Relaxed surfaces of Ga4GeSe4 (Pa-3)

Miller indices refer to the conventional cell with roughly a = 11.9 Å. A slab's termination, or an adsorbate's site, needn't be the most stable one. Unless it was free, the lattice is the bulk crystal's, which may come from another functional.

A (100) slab (32 Ga, 8 Ge and 32 Se atoms), relaxed in r2SCAN:
72
Lattice="11.9489 0 0 0 11.9489 0 0 0 25.7689" pbc="T T F"
Se 8.206 0.98 6.722
Se 9.717 6.954 6.722
Ga 10.337 0.525 7.565
Ga 7.586 6.5 7.565
Se 11.148 2.8 7.884
Se 6.776 8.775 7.884
Ga 8.661 2.904 8.015
Ga 9.262 8.878 8.015
Se 4.886 1.264 8.444
Se 1.089 7.238 8.444
Se 2.942 4.296 8.743
Se 3.033 10.27 8.743
Ge 7.159 4.576 8.933
Ge 10.764 10.55 8.933
Ga 5 3.402 9.411
Ga 0.974 9.376 9.411
Ga 2.978 0.493 9.543
Ga 2.996 6.468 9.543
Ga 11.397 2.68 10.361
Ga 6.526 8.654 10.361
Se 11.09 5.11 10.719
Ga 8.67 5.463 10.692
Se 6.834 11.084 10.719
Ga 9.253 11.437 10.692
Se 9.05 1.96 10.799
Se 8.874 7.934 10.799
Ge 1.292 1.252 11.206
Ge 4.683 7.226 11.206
Se 5.025 3.001 11.88
Se 0.949 8.975 11.88
Ga 2.667 2.726 12.573
Ga 5.479 5.291 12.61
Ga 3.308 8.701 12.573
Ga 0.496 11.265 12.61
Se 1.971 5.093 12.788
Se 4.003 11.067 12.788
Se 7.946 5.093 12.981
Se 9.978 11.067 12.981
Ga 8.641 2.726 13.196
Ga 11.453 5.291 13.159
Ga 9.282 8.701 13.196
Ga 6.47 11.265 13.159
Se 11 3.001 13.889
Se 6.924 8.975 13.889
Ge 7.266 1.252 14.563
Ge 10.657 7.226 14.563
Se 3.075 1.96 14.97
Se 2.899 7.934 14.97
Se 5.115 5.11 15.05
Ga 2.696 5.463 15.077
Se 0.859 11.084 15.05
Ga 3.278 11.437 15.077
Ga 5.422 2.68 15.408
Ga 0.552 8.654 15.408
Ga 8.953 0.493 16.226
Ga 8.97 6.468 16.226
Ga 10.974 3.402 16.358
Ga 6.949 9.376 16.358
Ge 1.185 4.576 16.836
Ge 4.79 10.55 16.836
Se 8.916 4.296 17.026
Se 9.007 10.27 17.026
Se 10.86 1.264 17.324
Se 7.063 7.238 17.324
Ga 2.687 2.904 17.754
Ga 3.288 8.878 17.754
Se 5.173 2.8 17.885
Se 0.801 8.775 17.885
Ga 4.363 0.525 18.204
Ga 1.612 6.5 18.204
Se 2.232 0.98 19.047
Se 3.743 6.954 19.047

A (100) slab (32 Ga, 8 Ge and 32 Se atoms), relaxed in r2SCAN with the first 24 atoms held:
72
Lattice="11.9489 0 0 0 11.9489 0 0 0 24.8437" pbc="T T F"
Se 10.966 3.047 10.507
Se 6.957 9.022 10.507
Ge 7.166 4.783 11.23
Ge 10.757 10.757 11.23
Se 2.927 4.06 11.439
Se 3.047 10.035 11.439
Se 5.009 0.966 11.456
Se 0.966 6.94 11.456
Ga 2.618 0.523 11.666
Ga 3.357 6.497 11.666
Ga 5.219 3.357 11.899
Ga 0.756 9.331 11.899
Ga 11.193 2.618 12.944
Ga 6.73 8.592 12.944
Ga 8.592 5.452 13.178
Ga 9.331 11.426 13.178
Se 8.902 1.914 13.404
Se 10.983 5.009 13.388
Se 9.022 7.889 13.404
Se 6.94 10.983 13.388
Ge 1.191 1.191 13.613
Ge 4.783 7.166 13.613
Se 4.992 2.927 14.336
Se 0.982 8.902 14.336
Se 11.212 1.043 7.281
Se 6.712 7.018 7.281
Se 8.951 3.888 7.438
Ge 1.408 4.964 7.386
Se 8.972 9.862 7.438
Ge 4.566 10.938 7.386
Ga 9.165 0.191 7.936
Ga 11.423 3.565 7.853
Ga 8.759 6.165 7.936
Ga 6.501 9.54 7.853
Se 5.005 3.126 8.206
Se 0.969 9.1 8.206
Ga 5.185 0.852 8.939
Ga 0.789 6.827 8.939
Ga 2.764 3.582 8.953
Ga 3.211 9.557 8.953
Se 1.992 1.076 9.396
Se 3.983 7.051 9.396
Se 7.806 0.942 9.64
Se 10.117 6.917 9.64
Ga 11.609 0.718 9.811
Ga 6.314 6.692 9.811
Ga 8.551 3.264 9.888
Ga 9.373 9.238 9.888
Ga 2.576 2.711 14.955
Ga 5.635 5.257 15.033
Ga 3.398 8.685 14.955
Ga 0.34 11.231 15.033
Se 1.832 5.032 15.204
Se 4.142 11.007 15.204
Se 7.966 4.898 15.447
Se 9.957 10.872 15.447
Ga 8.738 2.392 15.89
Ga 11.16 5.122 15.905
Ga 9.185 8.367 15.89
Ga 6.764 11.097 15.905
Se 10.98 2.849 16.637
Se 6.944 8.823 16.637
Ga 3.19 5.783 16.907
Ga 2.784 11.758 16.907
Ga 5.448 2.409 16.991
Ga 0.526 8.384 16.991
Se 2.977 2.087 17.406
Se 2.998 8.061 17.406
Ge 7.383 1.011 17.457
Ge 10.541 6.985 17.457
Se 5.237 4.931 17.563
Se 0.737 10.906 17.563

A (111) slab (64 Ga, 16 Ge and 64 Se atoms), relaxed in r2SCAN with the first 60 atoms held:
144
Lattice="16.8984 0 0 8.4492 14.6344 0 0 0 27.7024" pbc="T T F"
Ga 16.733 7.537 11.175
Ga 18.902 10.723 11.175
Ga 15.059 11.008 11.175
Se 14.722 0.429 11.623
Se 1.46 1.67 11.623
Se 9.165 12.535 11.623
Ga 6.968 2.979 11.779
Ga 10.835 4.545 11.779
Ga 7.545 7.111 11.779
Ga 20.593 7.011 11.91
Ga 12.674 7.929 11.91
Ga 17.428 14.329 11.91
Ga 14.678 4.64 12.048
Ga 22.44 10.391 12.048
Ga 13.578 14.238 12.048
Se 16.898 9.756 12.179
Ge 8.449 4.878 12.466
Ga 18.215 3.928 12.651
Se 14.85 6.986 12.699
Se 20.322 9.368 12.699
Ga 11.192 11.53 12.651
Se 15.523 12.915 12.699
Ga 21.288 13.811 12.651
Ga 0 0 12.775
Se 5.59 1.651 13.294
Se 12.674 4.016 13.294
Se 7.083 8.968 13.294
Se 16.097 3.655 13.834
Se 22.583 12.113 13.834
Se 12.015 13.501 13.834
Se 9.25 1.223 13.869
Se 4.884 6.012 13.869
Se 11.214 7.399 13.869
Se 12.674 0.862 14.409
Se 2.859 3.228 14.409
Se 9.815 10.545 14.409
Ga 8.449 4.878 14.927
Se 18.274 6.597 15.003
Se 13.475 10.145 15.003
Se 18.947 12.527 15.003
Ga 7.133 0.951 15.051
Ga 12.509 5.702 15.051
Ga 5.706 7.982 15.051
Ge 0 0 15.237
Se 16.898 9.756 15.524
Ga 10.67 0.238 15.655
Ga 3.321 5.275 15.655
Ga 11.357 9.121 15.655
Ga 16.369 5.184 15.792
Ga 21.123 11.584 15.792
Ga 13.203 12.501 15.792
Ga 14.513 0.333 15.924
Ga 1.482 1.899 15.924
Ga 9.353 12.402 15.924
Se 6.989 3.208 16.079
Se 10.625 4.449 16.079
Se 7.733 6.978 16.079
Ga 18.737 8.504 16.527
Ga 14.894 8.79 16.527
Ga 17.063 11.975 16.527
Se 17.58 5.917 6.873
Se 13.233 11.086 6.873
Se 19.882 12.266 6.873
Se 9.832 0.934 7.287
Se 4.342 5.653 7.287
Se 11.173 8.048 7.287
Ga 16.898 9.756 7.44
Se 13.372 0.416 8.133
Se 2.124 2.846 8.133
Se 9.852 11.372 8.133
Se 0 0 8.48
Ga 15.914 5.867 8.47
Ga 20.759 10.848 8.47
Ga 14.022 12.553 8.47
Ga 19.204 5.328 8.574
Ga 11.911 9.974 8.574
Ga 19.58 13.967 8.574
Ga 9.363 2.465 8.987
Ge 8.449 4.878 9.008
Ga 5.903 5.293 8.987
Ga 10.081 6.876 8.987
Se 15.333 8.03 9.186
Se 19.176 9.264 9.186
Se 16.186 11.975 9.186
Ga 3.8 1.86 9.516
Ga 13.388 2.361 9.516
Ga 8.16 10.414 9.516
Ga 17.119 2.207 9.555
Ga 10.25 13.34 9.555
Ga 23.326 13.722 9.555
Ge 15.277 3.867 9.78
Ge 22.809 11.296 9.78
Ge 12.609 14.105 9.78
Se 7.737 1.201 10.337
Se 11.99 6.1 10.337
Se 5.62 7.333 10.337
Se 11.232 2.391 10.624
Se 4.904 3.711 10.624
Se 9.211 8.532 10.624
Ge 18.615 5.846 11.018
Ge 12.654 10.224 11.018
Ge 19.426 13.198 11.018
Ge 14.371 6.314 16.685
Ge 21.143 9.288 16.685
Ge 15.181 13.666 16.685
Se 3.545 1.167 17.078
Se 14.115 2.487 17.078
Se 7.687 10.981 17.078
Se 17.61 3.677 17.366
Se 11.278 12.179 17.366
Se 21.807 13.412 17.366
Ge 10.071 1.011 17.922
Ge 4.289 5.407 17.922
Ge 10.987 8.216 17.922
Ga 8.228 2.671 18.148
Ga 10.471 5.79 18.148
Ga 6.649 6.173 18.148
Ga 11.96 2.518 18.186
Ga 4.65 3.018 18.186
Ga 8.738 9.099 18.186
Se 17.61 7.538 18.517
Se 14.621 10.249 18.517
Se 18.464 11.482 18.517
Ge 0 0 18.694
Ga 15.984 2.413 18.716
Ga 23.715 12.636 18.716
Ga 10.996 14.22 18.716
Ga 14.216 5.546 19.128
Ga 21.886 9.539 19.128
Ga 14.593 14.184 19.128
Se 8.449 4.878 19.222
Ga 19.774 6.959 19.233
Ga 13.038 8.664 19.233
Ga 17.883 13.646 19.233
Se 6.326 2.032 19.569
Se 11.976 4.462 19.569
Se 7.046 8.14 19.569
Ga 16.898 9.756 20.262
Se 15.516 3.944 20.416
Se 22.623 11.465 20.416
Se 12.556 13.86 20.416
Se 13.915 7.247 20.829
Se 20.564 8.427 20.829
Se 16.217 13.595 20.829

A (210) slab (64 Ga, 16 Ge and 64 Se atoms), relaxed in r2SCAN:
144
Lattice="11.9489 0 0 0 26.7186 0 0 0 24.434" pbc="T T F"
Ge 7.119 1.738 7.162
Ge 10.804 15.097 7.162
Se 2.965 7.984 7.337
Se 3.009 21.343 7.337
Ga 5.227 7.499 7.604
Ga 0.748 20.859 7.604
Se 5.196 4.987 7.679
Ge 7.36 8.635 7.699
Se 0.778 18.346 7.679
Ge 10.563 21.994 7.699
Se 2.881 1.765 7.814
Se 3.093 15.124 7.814
Se 6.922 12.94 7.99
Se 11.001 26.3 7.99
Ga 8.571 0.024 8.214
Ga 9.352 13.383 8.214
Ga 3.116 3.993 8.339
Ga 2.858 17.352 8.339
Se 10.792 6.583 8.632
Se 7.132 19.942 8.632
Ga 5.168 1.63 8.744
Se 10.906 3.043 8.707
Ga 8.423 3.108 8.717
Ga 0.806 14.989 8.744
Se 7.018 16.402 8.707
Ga 9.5 16.467 8.717
Ga 6.435 10.637 8.893
Ga 11.489 23.997 8.893
Se 9.9 11.092 9.015
Se 3.966 11.169 9.007
Se 2.009 24.528 9.007
Se 8.024 24.452 9.015
Ga 8.619 7.193 9.325
Ga 9.304 20.552 9.325
Ga 3.321 8.869 9.537
Ga 2.653 22.228 9.537
Ga 0.217 11.182 9.569
Ga 5.757 24.541 9.569
Ga 11.313 1.007 10.012
Ga 6.611 14.366 10.012
Se 1.888 5.043 10.096
Se 0.884 9.033 10.066
Se 4.087 18.403 10.096
Se 5.091 22.393 10.066
Ga 11.305 4.903 10.236
Ga 5.523 5.348 10.156
Ga 6.618 18.262 10.236
Ga 0.451 18.707 10.156
Se 7.913 4.91 10.287
Se 10.011 18.269 10.287
Se 1.07 13.108 10.494
Se 4.904 26.468 10.494
Se 8.989 0.862 10.936
Se 4.903 3.061 10.851
Se 8.934 14.221 10.936
Se 1.072 16.421 10.851
Ge 4.76 7.545 11.126
Ga 3.425 12.394 11.064
Ge 1.215 20.904 11.126
Ga 2.55 25.754 11.064
Se 6.858 11.171 11.299
Se 11.065 24.53 11.299
Ga 2.527 3.049 11.446
Ga 9.234 11.769 11.437
Ga 3.448 16.409 11.446
Ga 8.689 25.129 11.437
Ge 1.173 0.95 11.748
Se 9.03 8.091 11.669
Ge 4.801 14.309 11.748
Se 8.893 21.45 11.669
Ga 6.738 8.829 11.993
Ga 11.185 22.188 11.993
Ga 0.764 9.874 12.441
Ga 5.211 23.233 12.441
Ge 10.776 4.394 12.686
Ge 7.148 17.754 12.686
Se 3.056 10.612 12.765
Se 2.919 23.972 12.765
Ga 9.422 2.294 12.988
Ga 3.26 6.934 12.997
Ga 8.501 15.654 12.988
Ga 2.715 20.293 12.997
Se 0.883 7.533 13.135
Se 5.091 20.892 13.135
Ge 10.734 11.158 13.308
Ge 7.189 24.518 13.308
Ga 9.399 6.309 13.37
Ga 8.524 19.668 13.37
Se 2.96 4.482 13.498
Se 3.015 17.841 13.498
Se 7.046 2.282 13.583
Se 10.877 15.642 13.583
Se 7.044 5.595 13.94
Se 10.879 18.954 13.94
Se 4.036 0.434 14.148
Se 1.938 13.793 14.148
Ga 0.644 0.441 14.198
Ga 5.331 13.8 14.198
Se 10.061 0.3 14.338
Ga 11.498 13.355 14.278
Se 7.862 13.66 14.338
Ga 6.426 26.715 14.278
Ga 0.636 4.337 14.422
Se 6.858 9.67 14.368
Ga 5.338 17.696 14.422
Se 11.065 23.029 14.368
Ga 6.191 7.521 14.865
Ga 9.296 9.834 14.897
Ga 11.732 20.881 14.865
Ga 8.628 23.193 14.897
Ga 2.644 11.51 15.109
Ga 3.33 24.869 15.109
Se 9.94 7.535 15.427
Se 3.925 7.611 15.419
Se 7.983 20.894 15.427
Se 2.049 20.97 15.419
Ga 0.46 8.066 15.541
Ga 5.514 21.425 15.541
Ga 3.526 2.236 15.717
Se 1.043 2.301 15.727
Ga 6.781 3.714 15.69
Ga 2.449 15.595 15.717
Se 4.931 15.661 15.727
Ga 11.143 17.073 15.69
Se 4.817 12.12 15.802
Se 1.157 25.479 15.802
Ga 8.833 1.351 16.095
Ga 9.09 14.71 16.095
Ga 3.378 5.32 16.22
Ga 2.597 18.679 16.22
Se 0.948 5.763 16.444
Se 5.027 19.122 16.444
Se 9.068 3.579 16.62
Se 8.856 16.938 16.62
Ge 1.386 10.068 16.735
Ge 4.589 23.427 16.735
Se 6.753 0.357 16.755
Ga 11.201 11.204 16.83
Se 11.17 13.716 16.755
Ga 6.722 24.563 16.83
Se 8.94 10.719 17.097
Se 8.984 24.079 17.097
Ge 4.83 3.606 17.272
Ge 1.145 16.965 17.272

A (201) slab (64 Ga, 16 Ge and 64 Se atoms), relaxed in r2SCAN with the first 54 atoms held:
144
Lattice="11.9489 0 0 0 26.7186 0 0 0 24.6727" pbc="T T F"
Ga 6.497 1.847 10.333
Ga 5.219 10.591 10.368
Ga 3.362 17.2 10.498
Ga 8.592 8.145 10.574
Se 2.927 25.446 10.601
Ga 5.219 24.611 10.698
Ge 7.166 26.186 10.738
Ga 3.362 4.51 10.833
Se 10.983 8.447 10.96
Se 5.009 12.927 11.041
Ga 9.336 16.865 11.168
Ge 1.191 21.908 11.263
Ga 11.193 23.483 11.303
Ga 2.618 13.23 11.427
Se 8.902 22.648 11.399
Ga 9.336 4.175 11.503
Ga 11.193 10.784 11.633
Ga 0.523 19.528 11.668
Ge 10.757 14.958 11.804
Se 4.06 19.187 11.843
Ga 3.357 0.805 11.894
Se 0.966 1.296 11.904
Se 6.957 16.834 11.933
Se 6.957 3.582 11.987
Se 10.035 19.133 11.951
Ga 5.452 7.521 12.344
Se 3.047 15.511 12.314
Ga 6.497 19.198 12.329
Se 8.902 11.208 12.359
Se 1.914 7.585 12.722
Se 4.992 9.885 12.74
Se 4.992 23.137 12.686
Se 7.889 7.532 12.829
Se 10.983 25.423 12.768
Ga 8.592 25.913 12.779
Ge 1.191 11.761 12.869
Ga 11.426 7.19 13.005
Ga 0.756 15.934 13.04
Ga 9.331 13.489 13.246
Ga 2.613 22.543 13.17
Se 3.047 4.071 13.273
Ga 0.756 3.236 13.37
Ge 10.757 4.811 13.41
Ga 2.613 9.854 13.505
Se 6.94 13.791 13.632
Se 0.966 18.271 13.713
Ga 8.587 22.208 13.84
Ge 4.783 0.533 13.935
Ga 6.73 2.108 13.975
Se 9.022 1.273 14.071
Ga 3.357 18.574 14.098
Ga 8.587 9.519 14.175
Ga 6.73 16.128 14.305
Ga 5.452 24.872 14.34
Se 2.125 2.789 6.376
Se 2.604 6.844 6.797
Se 4.486 26.405 6.937
Se 7.924 24.223 6.994
Se 4.978 12.548 7.119
Se 11.126 14.607 7.267
Se 1.815 23.694 7.379
Ge 0.62 1.114 7.467
Ga 5.642 24.549 7.479
Ga 2.067 4.682 7.619
Ga 9.675 3.243 7.746
Se 2.979 20.091 7.922
Ge 10.544 20.681 7.865
Ga 11.615 22.873 8.083
Se 6.905 3.035 8.188
Ga 9.132 15.143 8.155
Ga 2.369 26.135 8.171
Ga 3.152 11.925 8.302
Ge 4.494 16.625 8.347
Ga 0.752 19.666 8.483
Ga 3.604 7.655 8.718
Se 8.888 17.401 8.712
Ga 5.3 14.31 8.898
Ge 7.026 9.426 8.984
Se 5.094 22.815 9.041
Ga 8.544 25.115 9.05
Ga 2.644 22.149 9.126
Se 1.93 13.813 9.166
Se 10.939 24.937 9.218
Se 10.922 11.488 9.275
Ga 6.471 17.74 9.253
Ga 6.77 5.046 9.423
Ga 8.453 11.351 9.419
Se 2.857 9.895 9.523
Se 7.778 13.773 9.467
Se 9.01 5.853 9.627
Ga 11.428 13.842 9.591
Ga 0.455 2.202 9.685
Se 1.117 4.677 9.837
Se 0.922 17.72 10.019
Se 6.902 20.037 10.044
Se 4.065 2.244 10.071
Ga 9.338 20.565 10.054
Se 9.971 2.234 10.191
Ge 4.883 6.335 10.299
Ge 7.066 20.383 14.373
Se 1.978 24.484 14.481
Ga 2.611 6.154 14.619
Se 5.047 6.681 14.629
Se 7.884 24.474 14.602
Se 11.027 8.999 14.653
Se 10.832 22.042 14.836
Se 2.939 20.866 15.046
Ga 11.493 24.517 14.988
Ga 0.521 12.877 15.081
Se 9.092 16.823 15.149
Se 4.171 12.946 15.206
Ga 5.179 21.673 15.25
Ga 3.496 15.367 15.253
Ga 5.478 8.979 15.42
Se 1.027 15.23 15.398
Se 1.01 1.781 15.455
Ga 9.305 4.57 15.547
Se 10.019 12.906 15.507
Ga 3.405 1.604 15.623
Se 6.855 3.904 15.631
Ge 4.923 17.293 15.689
Ga 6.649 12.408 15.775
Se 3.061 9.317 15.96
Ga 8.345 19.063 15.955
Ga 11.197 7.053 16.189
Ge 7.455 10.094 16.325
Ga 8.797 14.794 16.371
Ga 9.58 0.584 16.502
Ga 2.817 11.575 16.518
Se 5.044 23.684 16.485
Ga 0.334 3.845 16.59
Ge 1.405 6.038 16.808
Se 8.97 6.628 16.751
Ga 2.274 23.475 16.926
Ga 9.882 22.037 17.054
Ga 6.307 2.17 17.193
Ge 11.329 25.605 17.205
Se 10.134 3.025 17.294
Se 0.823 12.112 17.406
Se 6.971 14.17 17.554
Se 7.463 0.314 17.736
Se 4.025 2.496 17.678
Se 9.345 19.875 17.876
Se 9.824 23.93 18.297
